Relaxed point defects in Pt2Si (I4/mmm)

Each is one defect in a periodic cell, named by the atoms that it adds and removes. Nearby atoms may have rearranged, and its site needn't be the most stable one. Unless it was free, the lattice is the bulk crystal's, which may come from another functional.

Ge in place of one Si atom (GePt32Si15), relaxed in r2SCAN:
48
Lattice="0 -7.8905 -5.952 -7.8905 0 -5.952 0 7.8905 -5.952" pbc="T T T"
Pt -7.885 -1.989 -16.301
Pt -5.892 0.003 -16.301
Pt -7.885 1.995 -16.301
Si -5.906 -1.976 -14.855
Si -5.906 1.982 -14.855
Pt -7.885 -1.976 -13.361
Pt -5.906 0.003 -13.361
Pt -7.885 1.982 -13.361
Si -7.886 -3.981 -11.902
Si -7.884 0.003 -11.902
Si -3.901 0.003 -11.902
Si -7.886 3.987 -11.902
Pt -3.943 -5.913 -10.416
Pt -5.911 -3.945 -10.416
Pt -1.971 -3.94 -10.416
Pt -7.885 -1.976 -10.443
Pt -3.937 -1.973 -10.416
Pt -5.906 0.003 -10.443
Pt -7.885 1.982 -10.443
Pt -3.937 1.978 -10.416
Pt -5.91 3.951 -10.416
Pt -1.987 0.003 -10.349
Si -5.906 -1.976 -8.95
Si -1.974 -1.976 -8.903
Si -5.906 1.982 -8.95
Si -1.974 1.982 -8.903
Pt -7.885 -1.989 -7.503
Pt -5.892 0.003 -7.504
Pt -7.885 1.996 -7.504
Pt -3.937 -5.912 -7.436
Pt -5.91 -3.939 -7.436
Pt -1.97 -3.945 -7.436
Pt -3.943 -1.972 -7.436
Pt -1.973 0.003 -7.409
Pt -3.943 1.978 -7.437
Pt -5.91 3.945 -7.437
Pt -1.971 3.951 -7.436
Pt -3.937 5.918 -7.436
Si -3.94 -3.942 -5.95
Ge -7.884 0.003 -5.95
Si -3.978 0.003 -5.95
Si -3.941 3.947 -5.95
Pt -1.97 -3.946 -4.464
Pt -3.943 -1.972 -4.464
Pt -1.973 0.003 -4.491
Si -1.974 -1.976 -2.998
Si -1.974 1.982 -2.998
Pt -1.987 0.003 -1.551
